Relaxed structures from a DFT study of K on C's site in SiC (P63mc)

They can include metastable forms and reference structures, such as a clean host or a free molecule. Learned potentials proposed many of the starting structures, and made any amorphous part.

A periodic cell (C91KSi92, charge +5), relaxed in r2SCAN:
184
Lattice="1.5389 7.9964 10.0772 10.7724 7.9964 0 -9.2335 10.6619 0" pbc="T T T"
Si 6.155 5.345 0.006
Si -1.549 7.991 0.01
Si 1.548 7.991 0.009
Si -3.08 10.655 0.001
Si -0.003 10.662 0.006
Si 3.077 10.658 -0.001
Si -4.613 13.321 0.003
Si -1.535 13.321 0.004
Si 1.536 13.32 0.005
Si 4.627 13.318 0.007
Si 3.085 15.992 0.003
Si -0.003 1.777 1.796
C 1.554 2.674 1.853
C 0 5.327 1.895
C 3.081 5.329 1.882
C -4.619 7.997 1.883
C -1.539 7.993 1.89
C 1.54 7.993 1.89
C 4.619 7.997 1.881
C 7.696 7.997 1.893
C -6.159 10.663 1.894
C -3.08 10.66 1.884
C -0.002 10.662 1.884
C 3.075 10.662 1.882
C 6.155 10.663 1.88
C 9.215 10.672 1.853
C -4.617 13.329 1.888
C -1.537 13.326 1.883
C 1.539 13.325 1.885
C 4.617 13.325 1.889
C 7.691 13.326 1.882
C -3.076 15.996 1.889
C 0.003 15.99 1.883
C 3.076 15.992 1.888
C 1.538 18.638 1.853
Si -1.547 4.462 2.487
Si 1.545 4.461 2.488
Si -3.08 7.114 2.506
Si 0 7.115 2.516
Si 3.081 7.114 2.505
Si 6.148 7.108 2.516
Si -4.611 9.768 2.514
Si -1.539 9.773 2.513
Si 1.536 9.774 2.511
Si 4.609 9.772 2.502
Si 7.675 9.769 2.487
Si -6.139 12.433 2.491
Si -3.07 12.432 2.506
Si 0.002 12.435 2.516
Si 3.077 12.435 2.515
Si 6.152 12.439 2.507
Si -4.612 15.108 2.507
Si -1.542 15.098 2.507
Si 1.539 15.094 2.51
Si 4.623 15.099 2.508
Si -0.013 17.755 2.489
Si 3.09 17.756 2.492
C 1.542 4.459 4.401
C 0 7.103 4.409
C 3.081 7.13 4.4
C -4.621 9.779 4.407
C -1.539 9.772 4.405
C 1.532 9.772 4.404
C 4.594 9.768 4.399
C 7.677 9.767 4.4
C -6.14 12.434 4.403
C -3.057 12.425 4.401
C 0.003 12.435 4.408
C 3.077 12.435 4.409
C 6.151 12.44 4.409
C 9.228 12.456 4.4
C -4.61 15.108 4.409
C -1.557 15.088 4.403
C 1.539 15.093 4.412
C 4.636 15.092 4.403
C 7.692 15.13 4.401
C -3.075 17.773 4.41
C -0.014 17.756 4.403
C 3.09 17.758 4.404
K 1.538 20.432 4.36
Si -1.535 8.007 5.033
Si 1.534 8.006 5.029
Si 4.619 8.003 5.035
Si -3.071 10.65 5.035
Si -0.003 10.659 5.027
Si 3.058 10.662 5.028
Si 6.068 10.674 5.037
Si -4.527 13.338 5.043
Si -1.527 13.312 5.036
Si 1.539 13.306 5.037
Si 4.605 13.321 5.038
Si 7.638 13.399 5.041
Si -0.031 15.906 5.043
Si 3.109 15.908 5.044
Si -3.072 15.999 5.043
Si 6.155 16.005 5.04
Si -6.101 16.062 5.038
Si -0.003 5.356 5.059
Si -1.56 18.646 5.062
Si 4.638 18.646 5.064
Si 8.674 10.984 5.267
Si -7.138 13.649 5.269
Si 1.538 18.011 5.271
C 1.539 7.996 6.917
C -3.08 10.661 6.918
C -0.002 10.664 6.917
C 3.078 10.663 6.917
C 6.154 10.661 6.923
C -4.612 13.326 6.927
C -1.54 13.328 6.919
C 1.541 13.327 6.924
C 4.619 13.33 6.922
C 7.693 13.333 6.926
C 10.769 13.332 6.924
C -6.15 15.995 6.923
C -3.077 15.992 6.926
C -0.003 15.985 6.928
C 3.08 15.986 6.929
C 6.157 15.995 6.922
C 9.23 15.994 6.918
C -4.615 18.659 6.919
C -1.545 18.654 6.928
C 1.537 18.653 6.949
C 4.62 18.654 6.928
C -0.005 21.325 6.947
C 3.08 21.325 6.948
Si -0.005 8.887 7.529
Si 3.079 8.886 7.53
Si -1.546 11.551 7.535
Si 1.536 11.551 7.53
Si 4.61 11.56 7.54
Si -7.693 16.887 7.542
Si 7.639 11.586 7.623
Si -3.066 14.219 7.562
Si -0.001 14.197 7.561
Si 3.079 14.2 7.562
Si 6.147 14.228 7.561
Si 9.23 14.233 7.562
Si 1.539 16.812 7.625
Si -4.605 16.89 7.561
Si -1.547 16.872 7.567
Si 4.627 16.872 7.567
Si 7.695 16.884 7.555
Si -3.088 19.543 7.564
Si -0.034 19.527 7.572
Si 3.108 19.526 7.573
Si 6.166 19.539 7.563
Si 1.538 22.248 7.569
Si 4.675 22.242 7.623
C 3.082 8.883 9.432
C -1.564 11.566 9.43
C 1.54 11.556 9.434
C 4.642 11.563 9.432
C 6.16 14.22 9.449
C 7.697 16.884 9.449
C 10.77 16.881 9.432
C -0.002 19.545 9.446
C 3.074 19.545 9.446
C 6.15 19.546 9.448
C 1.539 22.207 9.444
C 3.078 24.85 9.431
C -3.082 14.218 9.45
C -0.001 14.213 9.452
C 3.08 14.213 9.453
C 9.236 14.217 9.451
C -4.619 16.881 9.451
C -1.539 16.879 9.451
C 1.538 16.874 9.479
C 4.616 16.88 9.452
C -3.078 19.548 9.452
C -1.539 22.217 9.478
C 4.621 22.21 9.477
Si 1.538 7.957 9.974
Si -0.037 10.686 9.972
Si 3.114 10.683 9.974
Si -1.545 13.338 10.068
Si 1.539 13.337 10.07
Si 4.625 13.339 10.069
Si -3.078 15.992 10.075
Si 6.158 15.996 10.071
Si 9.226 15.992 10.066
Si -4.61 18.653 10.069
Si 7.683 18.657 10.066
Si 1.532 23.981 10.072

A periodic cell (C91KSi92, charge +4, atomic moments summing to 0.4 μB), relaxed in r2SCAN:
184
Lattice="1.5389 7.9964 10.0772 10.7724 7.9964 0 -9.2335 10.6619 0" pbc="T T T"
Si 6.155 5.342 0.006
Si -4.617 7.996 0
Si -1.547 7.991 0.009
Si 1.545 7.991 0.01
Si -3.08 10.655 0.003
Si -0.004 10.66 0.007
Si 3.076 10.659 0.003
Si -4.612 13.322 0.004
Si -1.537 13.322 0.004
Si 1.537 13.322 0.005
Si 4.624 13.32 0.007
Si 3.085 15.989 0.004
Si 10.77 9.774 1.841
C 1.555 2.674 1.862
C -0.001 5.328 1.892
C 3.079 5.328 1.885
C -4.62 7.995 1.885
C -1.54 7.992 1.891
C 1.541 7.992 1.893
C 4.619 7.997 1.884
C 7.695 7.996 1.889
C -6.158 10.661 1.89
C -3.079 10.66 1.888
C -0.002 10.661 1.888
C 3.075 10.661 1.887
C 6.156 10.662 1.882
C 9.216 10.672 1.861
C -4.618 13.329 1.889
C -1.538 13.326 1.885
C 1.54 13.325 1.886
C 4.617 13.325 1.889
C 7.691 13.326 1.884
C -3.077 15.995 1.89
C 0.001 15.99 1.886
C 3.077 15.992 1.889
C 1.538 18.639 1.862
Si -1.545 4.464 2.496
Si 1.542 4.462 2.496
Si -3.081 7.114 2.511
Si 0 7.114 2.518
Si 3.082 7.113 2.511
Si 6.149 7.106 2.518
Si -4.611 9.768 2.516
Si -1.539 9.771 2.516
Si 1.536 9.773 2.516
Si 4.609 9.772 2.508
Si 7.675 9.765 2.496
Si -6.137 12.43 2.498
Si -3.071 12.433 2.511
Si 0.001 12.436 2.518
Si 3.077 12.435 2.517
Si 6.151 12.439 2.51
Si -4.612 15.108 2.512
Si -1.543 15.097 2.512
Si 1.539 15.095 2.512
Si 4.622 15.098 2.514
Si -0.017 17.756 2.497
Si 3.093 17.756 2.499
C 1.538 4.468 4.4
C 0 7.106 4.411
C 3.084 7.13 4.406
C -4.62 9.777 4.409
C -1.54 9.771 4.409
C 1.531 9.77 4.409
C 4.594 9.77 4.404
C 7.672 9.759 4.399
C -6.134 12.425 4.402
C -3.058 12.426 4.405
C 0.003 12.433 4.411
C 3.077 12.434 4.412
C 6.147 12.441 4.409
C 9.233 12.467 4.399
C -4.607 15.11 4.41
C -1.554 15.085 4.407
C 1.54 15.089 4.411
C 4.634 15.09 4.409
C 7.689 15.128 4.406
C -3.076 17.772 4.412
C -0.024 17.755 4.402
C 3.1 17.757 4.402
K 1.532 20.431 4.449
Si -1.538 8.004 5.035
Si 1.536 8.003 5.033
Si 4.621 8.005 5.037
Si -3.074 10.652 5.037
Si -0.004 10.658 5.03
Si 3.059 10.661 5.031
Si 6.08 10.672 5.04
Si -4.538 13.336 5.046
Si -1.528 13.312 5.038
Si 1.539 13.308 5.038
Si 4.606 13.321 5.04
Si 7.645 13.39 5.043
Si -0.027 15.917 5.045
Si 3.105 15.919 5.046
Si -3.07 15.998 5.043
Si 6.153 16.003 5.042
Si -6.107 16.053 5.042
Si -0.002 5.354 5.057
Si -1.557 18.647 5.06
Si 4.636 18.647 5.061
Si 8.639 11.006 5.282
Si -7.108 13.667 5.281
Si 1.538 17.973 5.285
C 1.539 7.996 6.921
C -3.081 10.659 6.922
C -0.004 10.663 6.92
C 3.075 10.663 6.92
C 6.147 10.658 6.928
C -4.605 13.322 6.932
C -1.537 13.325 6.923
C 1.541 13.327 6.926
C 4.618 13.326 6.925
C 7.691 13.339 6.932
C 10.771 13.33 6.927
C -6.149 16.002 6.929
C -3.076 15.991 6.927
C -0.008 15.981 6.933
C 3.085 15.982 6.934
C 6.154 15.995 6.926
C 9.231 15.993 6.922
C -4.613 18.66 6.922
C -1.542 18.655 6.929
C 4.616 18.656 6.93
C 1.536 18.654 6.959
C -0.002 21.324 6.957
C 3.079 21.324 6.956
Si -0.005 8.886 7.532
Si 3.08 8.885 7.534
Si -1.547 11.55 7.538
Si 1.535 11.551 7.535
Si 4.609 11.556 7.545
Si -7.692 16.885 7.548
Si 7.646 11.581 7.61
Si -3.065 14.216 7.564
Si -0.001 14.198 7.564
Si 3.081 14.201 7.564
Si 6.147 14.227 7.563
Si 9.23 14.228 7.563
Si 1.538 16.82 7.614
Si -4.605 16.89 7.562
Si -1.545 16.873 7.568
Si 4.624 16.875 7.57
Si 7.693 16.882 7.556
Si -3.085 19.544 7.566
Si -0.025 19.533 7.574
Si 3.099 19.531 7.575
Si 6.164 19.54 7.566
Si 1.538 22.237 7.571
Si 4.668 22.238 7.609
C 3.082 8.883 9.435
C -1.561 11.563 9.435
C 1.539 11.555 9.437
C 4.638 11.562 9.439
C 10.769 16.881 9.435
C 1.538 22.209 9.449
C 3.078 24.853 9.439
C -3.081 14.218 9.453
C -0.001 14.213 9.455
C 3.079 14.212 9.456
C 6.157 14.219 9.453
C 9.237 14.216 9.453
C -4.619 16.881 9.453
C -1.54 16.879 9.454
C 1.538 16.872 9.477
C 4.615 16.88 9.456
C 7.696 16.882 9.45
C -3.078 19.547 9.455
C -0.003 19.544 9.451
C 3.074 19.544 9.451
C 6.15 19.545 9.452
C -1.541 22.218 9.475
C 4.622 22.211 9.473
Si 1.538 7.961 9.983
Si -0.034 10.683 9.981
Si 3.109 10.68 9.983
Si -1.545 13.337 10.072
Si 1.539 13.336 10.071
Si 4.623 13.338 10.073
Si 6.157 15.994 10.074
Si 9.226 15.99 10.067
Si -4.61 18.652 10.07
Si 7.683 18.656 10.069
Si 1.532 23.981 10.076

A periodic cell (C47KSi48, charge -1, atomic moments summing to 1 μB), relaxed in r2SCAN:
96
Lattice="0 0 10.0772 9.2335 5.3309 0 0 10.6619 0" pbc="T T T"
Si 0.063 1.781 1.61
C 1.652 2.699 1.878
C 0.053 5.315 1.859
C 3.131 5.338 1.875
C 6.201 5.327 1.866
C 1.588 7.988 1.868
C 4.652 7.999 1.866
C 7.689 8.019 1.859
C 0.042 10.598 1.859
C 3.118 10.668 1.86
C 6.2 10.661 1.868
C 4.677 13.322 1.876
C 7.743 13.31 1.866
Si 1.598 4.443 2.502
Si 4.662 4.437 2.5
Si 0.05 7.091 2.491
Si 3.123 7.109 2.507
Si 6.182 7.111 2.486
Si 1.582 9.766 2.488
Si 4.655 9.777 2.491
Si 7.737 9.769 2.489
Si 3.135 12.443 2.503
Si 6.207 12.429 2.507
Si 7.736 15.079 2.486
K 8.873 6.868 4.17
C 4.662 4.436 4.393
C 1.618 4.492 4.395
C 0.052 7.066 4.371
C 3.123 7.119 4.4
C 6.152 7.076 4.381
C 1.631 9.763 4.367
C 4.635 9.79 4.372
C 7.759 9.81 4.368
C 3.187 12.434 4.395
C 6.215 12.425 4.4
C 7.693 15.07 4.381
Si 0.056 5.32 5.016
Si 6.186 5.317 5.026
Si 3.153 5.361 5.026
Si 1.571 7.965 5.042
Si 4.638 8.029 5.046
Si 3.125 10.668 5.016
Si 6.173 10.658 5.041
Si 4.707 13.329 5.027
Si 7.762 13.282 5.045
Si 1.835 2.805 5.128
Si 7.066 8.393 5.311
Si 0.057 9.871 5.311
C 0.047 5.333 6.894
C 3.132 5.324 6.91
C 6.192 5.319 6.899
C 1.61 7.965 6.933
C 4.631 7.982 6.935
C 3.129 10.653 6.893
C 6.19 10.693 6.933
C 4.666 13.328 6.911
C 7.716 13.298 6.935
C 1.622 2.682 6.958
C 7.756 7.983 6.96
C 0.046 10.675 6.96
Si 0.059 3.565 7.526
Si 7.726 6.206 7.532
Si 0.047 8.837 7.535
Si 6.165 8.903 7.537
Si 1.604 11.548 7.526
Si 3.155 3.566 7.57
Si 1.599 6.203 7.552
Si 4.656 6.22 7.551
Si 3.12 8.874 7.558
Si 7.733 11.542 7.559
Si 4.658 11.56 7.553
Si 6.204 14.2 7.551
C 0.052 3.596 9.386
C 3.136 3.555 9.445
C 1.592 6.215 9.442
C 4.659 6.218 9.442
C 7.698 6.189 9.389
C 0.049 8.872 9.425
C 3.124 8.883 9.446
C 6.196 8.888 9.427
C 1.627 11.526 9.387
C 7.744 11.545 9.447
C 4.666 11.551 9.443
C 6.202 14.206 9.442
Si 0.045 0.033 10.021
Si 1.554 2.642 10.032
Si 0.052 5.329 10.048
Si 6.194 5.322 10.049
Si 7.774 7.972 10.02
Si 3.128 10.66 10.049
Si 3.124 5.324 10.067
Si 1.581 7.997 10.058
Si 4.668 7.999 10.056
Si 6.203 10.652 10.058
Si 4.662 13.323 10.068
Si 7.749 13.324 10.056

A periodic cell (C47KSi48, charge +1, atomic moments summing to 0.9 μB), relaxed in r2SCAN:
96
Lattice="0 0 10.0772 9.2335 5.3309 0 0 10.6619 0" pbc="T T T"
Si 4.604 2.675 0.012
Si 3.073 5.346 0.008
Si 4.601 8.006 0.012
Si 6.132 10.674 0.007
Si 9.22 10.68 0.003
Si 9.222 7.136 1.607
C 9.218 15.932 1.783
C 1.562 2.705 1.859
C 4.595 2.672 1.902
C 3.071 5.34 1.891
C 6.146 5.34 1.893
C 1.532 7.979 1.882
C 4.61 8.003 1.9
C 7.647 8.035 1.858
C 3.058 10.671 1.891
C 6.134 10.67 1.888
C 9.22 10.667 1.886
C 7.672 13.307 1.881
Si 3.046 1.79 2.524
Si 1.526 4.467 2.517
Si 4.602 4.452 2.523
Si 3.08 7.108 2.521
Si 6.157 7.122 2.523
Si 1.533 9.742 2.48
Si 4.601 9.783 2.522
Si 7.678 9.799 2.515
Si 6.123 12.437 2.52
Si 9.218 12.436 2.512
Si 7.668 15.07 2.479
K 9.202 6.457 3.958
C 2.957 1.818 4.432
C 4.615 4.467 4.415
C 1.553 4.558 4.408
C 3.123 7.122 4.411
C 6.25 7.151 4.434
C 1.556 9.721 4.394
C 4.59 9.797 4.413
C 7.658 9.892 4.409
C 6.079 12.444 4.409
C 9.22 12.45 4.398
C 7.647 15.049 4.397
Si 4.562 2.696 5.047
Si 6.164 5.347 5.048
Si 3.108 5.373 5.045
Si 1.571 7.939 5.044
Si 4.638 8.027 5.046
Si 3.041 10.679 5.045
Si 6.098 10.705 5.045
Si 9.223 10.713 5.037
Si 7.635 13.268 5.043
Si 1.525 2.897 5.185
Si 7.677 8.234 5.188
Si 9.22 15.147 5.37
C 4.595 2.679 6.928
C 3.079 5.344 6.928
C 6.143 5.336 6.922
C 1.557 7.976 6.939
C 4.612 8.01 6.927
C 3.062 10.668 6.92
C 6.126 10.674 6.928
C 9.22 10.681 6.922
C 7.648 13.306 6.939
C 1.543 2.713 7.013
C 9.218 5.345 6.98
C 7.664 8.042 7.014
Si 1.543 0.905 7.545
Si 7.664 6.234 7.546
Si 3.097 3.587 7.586
Si 6.136 3.557 7.566
Si 1.541 6.212 7.57
Si 4.61 6.237 7.562
Si 3.073 8.89 7.566
Si 6.11 8.917 7.586
Si 9.222 8.924 7.588
Si 7.668 11.542 7.569
Si 4.596 11.567 7.562
Si 9.22 14.148 7.576
C 7.659 6.217 9.42
C 9.221 8.927 9.449
C 1.549 11.55 9.421
C 9.221 14.173 9.438
C 3.094 3.582 9.457
C 6.144 3.559 9.461
C 1.533 6.217 9.458
C 4.606 6.236 9.456
C 3.065 8.89 9.461
C 6.114 8.912 9.456
C 7.674 11.547 9.456
C 4.602 11.567 9.456
Si 1.55 2.692 10.012
Si 7.657 8.021 10.012
Si 9.22 15.962 9.975
Si 6.135 5.338 10.073
Si 1.532 7.986 10.074
Si 3.07 10.669 10.073
Si 7.674 13.316 10.073

A periodic cell (C47KSi48, charge +1, atomic moments summing to 0.9 μB), relaxed in r2SCAN:
96
Lattice="0 0 10.0772 9.2335 5.3309 0 0 10.6619 0" pbc="T T T"
Si 4.603 2.686 0.005
Si 3.064 5.358 0.003
Si 1.52 8.006 0.005
Si 3.059 10.679 0.004
Si 7.67 13.336 0.004
C 7.553 8.082 1.762
C 1.47 2.691 1.913
C 4.578 2.694 1.884
C 3.048 5.36 1.881
C 6.129 5.357 1.86
C 9.181 5.386 1.913
C 1.498 8.023 1.885
C 4.558 8.031 1.85
C 3.037 10.69 1.894
C 6.102 10.703 1.851
C 9.203 10.678 1.862
C 7.66 13.345 1.885
Si 9.03 7.23 2.387
Si 3.039 1.807 2.516
Si 1.508 4.471 2.507
Si 4.593 4.473 2.496
Si 7.657 4.463 2.505
Si 3.039 7.134 2.502
Si 6.077 7.136 2.455
Si 1.497 9.797 2.517
Si 4.581 9.799 2.496
Si 7.635 9.832 2.455
Si 9.199 12.449 2.499
Si 6.116 12.466 2.503
C 6.069 7.116 4.349
C 7.649 9.853 4.349
C 7.635 4.424 4.388
C 1.532 4.51 4.389
C 4.635 4.47 4.384
C 3.074 7.119 4.392
C 1.57 9.723 4.411
C 4.609 9.784 4.391
C 3.14 12.441 4.41
C 6.149 12.445 4.393
C 9.221 12.417 4.387
K 0.606 1.427 4.899
Si 7.539 8.092 4.853
Si 4.676 2.701 5.046
Si 3.126 5.384 5.04
Si 6.149 5.359 5.022
Si 1.545 7.936 5.044
Si 4.576 8.016 5.013
Si 3.102 10.651 5.047
Si 6.124 10.695 5.015
Si 9.212 10.662 5.023
Si 7.676 13.268 5.045
Si 2.265 3.132 5.324
Si 9.192 15.136 5.328
C 7.729 7.982 6.795
C 6.152 5.339 6.905
C 3.09 5.364 6.94
C 1.553 7.977 6.942
C 4.612 8.007 6.891
C 3.08 10.666 6.924
C 6.149 10.668 6.893
C 9.229 10.667 6.906
C 4.645 13.333 6.943
C 7.677 13.308 6.944
C 1.582 2.686 6.987
C 0.007 10.623 6.991
Si 0.007 3.565 7.516
Si 7.691 6.217 7.517
Si 6.154 8.89 7.483
Si 3.13 3.592 7.61
Si 6.165 3.561 7.566
Si 1.543 6.218 7.566
Si 4.624 6.245 7.551
Si 3.078 8.886 7.556
Si 1.563 11.543 7.594
Si 7.681 11.54 7.554
Si 4.621 11.559 7.557
Si 9.232 14.16 7.612
C 4.603 6.242 9.439
C 7.677 6.245 9.414
C 3.052 8.906 9.444
C 6.121 8.912 9.372
C 9.208 8.897 9.413
C 4.592 11.573 9.445
C 7.675 11.562 9.442
C 1.522 0.907 9.468
C 3.07 3.58 9.484
C 6.144 3.574 9.452
C 1.52 6.23 9.452
C 9.214 14.22 9.487
Si 4.591 8.021 10.042
Si 7.641 8.033 9.99
Si 6.126 10.68 10.042
Si 1.509 2.688 10.075
Si 6.14 5.353 10.053
Si 9.205 5.356 10.074
Si 9.212 10.672 10.055

A periodic cell (C47KSi48, charge -2, atomic moments summing to 0.6 μB), relaxed in r2SCAN:
96
Lattice="0 0 10.0772 9.2335 5.3309 0 0 10.6619 0" pbc="T T T"
Si 3.097 5.32 0.001
Si 1.553 7.989 0
Si 4.632 13.323 -0.001
Si 7.717 13.32 0.001
Si 0.032 1.777 1.555
C 7.638 8.031 1.78
C 1.615 2.695 1.872
C 0.024 5.323 1.87
C 3.1 5.331 1.886
C 6.175 5.322 1.874
C 1.558 7.984 1.882
C 4.609 8.004 1.859
C 0.021 10.6 1.869
C 3.085 10.663 1.87
C 6.161 10.669 1.862
C 4.642 13.322 1.882
C 7.711 13.318 1.888
Si 1.564 4.429 2.527
Si 4.635 4.433 2.513
Si 0.019 7.099 2.51
Si 3.091 7.101 2.52
Si 6.132 7.116 2.474
Si 1.557 9.76 2.516
Si 4.622 9.778 2.499
Si 7.694 9.778 2.477
Si 3.099 12.438 2.52
Si 6.173 12.435 2.52
Si 7.724 15.096 2.52
K 8.619 7.252 3.932
C 1.576 4.423 4.416
C 4.649 4.428 4.403
C 0.027 7.09 4.401
C 3.102 7.08 4.408
C 6.095 7.086 4.378
C 1.635 9.678 4.402
C 4.612 9.786 4.37
C 7.718 9.81 4.363
C 3.182 12.415 4.403
C 6.194 12.433 4.41
C 7.747 15.107 4.422
Si 0.029 5.306 5.016
Si 3.11 5.311 5.03
Si 6.182 5.33 5.024
Si 1.578 7.938 5.03
Si 3.113 10.651 5.013
Si 4.672 13.321 5.029
Si 7.729 13.318 5.031
Si 1.662 2.595 5.118
Si 4.611 8.025 5.062
Si 6.147 10.648 5.057
Si 0.164 10.493 5.172
Si 6.967 8.425 5.365
C 0.016 5.325 6.897
C 3.1 5.317 6.919
C 6.167 5.323 6.901
C 1.549 7.972 6.92
C 3.106 10.651 6.9
C 4.643 13.334 6.917
C 7.722 13.323 6.918
C 1.613 2.668 6.988
C 4.564 7.969 6.955
C 7.753 7.96 6.969
C 0.039 10.597 7.013
C 6.162 10.727 6.951
Si 0.045 3.548 7.521
Si 1.563 6.201 7.546
Si 7.719 6.188 7.527
Si 6.123 8.908 7.486
Si 1.578 11.539 7.547
Si 6.185 14.205 7.545
Si 3.124 3.559 7.572
Si 4.624 6.214 7.556
Si 0.021 8.839 7.586
Si 3.071 8.874 7.561
Si 4.63 11.569 7.561
Si 7.712 11.554 7.555
C 0.024 3.601 9.385
C 1.567 6.214 9.443
C 7.671 6.181 9.385
C 6.148 8.896 9.394
C 1.607 11.519 9.402
C 6.178 14.2 9.443
C 3.115 3.558 9.451
C 4.633 6.213 9.451
C 0.02 8.857 9.46
C 3.083 8.881 9.451
C 7.716 11.549 9.45
C 4.63 11.554 9.452
Si 0.022 0.029 10.027
Si 1.533 2.644 10.027
Si 4.634 8.002 10.048
Si 7.719 7.987 9.972
Si 6.168 10.651 10.05
Si 0.025 5.33 10.054
Si 6.171 5.316 10.055
Si 3.097 10.657 10.064

A periodic cell (C47KSi48, charge +2, atomic moments summing to 0.5 μB), relaxed in r2SCAN:
96
Lattice="0 0 10.0772 9.2335 5.3309 0 0 10.6619 0" pbc="T T T"
C 1.594 2.705 1.832
C 7.665 8.03 1.828
C 0.009 10.627 1.827
C 4.634 2.683 1.88
C 0.008 5.333 1.88
C 3.096 5.347 1.881
C 6.173 5.347 1.878
C 1.546 7.999 1.88
C 4.619 8.013 1.88
C 3.077 10.679 1.879
C 6.156 10.676 1.88
C 7.703 13.332 1.88
Si 0.015 1.79 2.126
Si 3.097 1.793 2.488
Si 1.557 4.463 2.49
Si 4.635 4.459 2.501
Si 0.007 7.109 2.5
Si 3.086 7.121 2.501
Si 6.157 7.124 2.488
Si 1.545 9.775 2.487
Si 4.614 9.79 2.5
Si 7.693 9.787 2.489
Si 6.164 12.449 2.501
Si 7.704 15.108 2.488
C 7.674 4.435 4.391
C 1.552 4.489 4.393
C 4.648 4.468 4.397
C 0.007 7.092 4.396
C 3.084 7.12 4.397
C 6.134 7.102 4.389
C 1.579 9.761 4.386
C 4.6 9.799 4.396
C 7.7 9.824 4.387
C 3.119 12.438 4.391
C 6.162 12.449 4.396
K 9.202 7.115 4.83
Si 0.004 5.34 5.047
Si 6.166 5.345 5.048
Si 3.135 5.38 5.04
Si 1.556 7.95 5.04
Si 4.572 8.029 5.042
Si 3.082 10.673 5.046
Si 6.119 10.711 5.041
Si 7.695 13.281 5.042
Si 4.681 13.362 5.039
Si 2.175 3.039 5.277
Si 7.045 8.39 5.284
Si 0.013 9.927 5.278
C 0.006 5.343 6.92
C 6.158 5.339 6.92
C 3.091 5.36 6.923
C 1.557 7.987 6.924
C 4.599 8.007 6.927
C 3.084 10.673 6.919
C 6.15 10.695 6.925
C 4.642 13.336 6.923
C 7.69 13.319 6.926
C 1.554 2.683 6.953
C 7.684 8.015 6.956
C 0.003 10.656 6.952
Si 0.005 3.586 7.559
Si 3.136 3.595 7.58
Si 1.553 6.222 7.567
Si 4.625 6.243 7.565
Si 7.68 6.22 7.557
Si 0.006 8.837 7.578
Si 3.076 8.892 7.566
Si 6.109 8.926 7.579
Si 1.563 11.551 7.557
Si 4.62 11.572 7.567
Si 7.693 11.556 7.565
Si 6.175 14.222 7.564
C 1.545 0.904 9.431
C 0.011 3.564 9.434
C 3.114 3.582 9.442
C 7.701 6.23 9.432
C 0.008 8.865 9.44
C 6.136 8.913 9.442
C 6.173 3.566 9.45
C 1.548 6.221 9.452
C 4.629 6.239 9.45
C 3.075 8.9 9.451
C 4.616 11.568 9.452
C 7.699 11.553 9.451
Si 1.571 2.691 10.028
Si 7.68 8.02 10.021
Si 0.007 10.648 10.02
Si 4.635 2.68 10.072
Si 0.007 5.339 10.067
Si 6.165 5.344 10.065
Si 3.094 5.351 10.073
Si 1.547 7.997 10.072
Si 4.613 8.014 10.072
Si 3.081 10.676 10.066
Si 6.153 10.68 10.072
Si 7.701 13.327 10.073
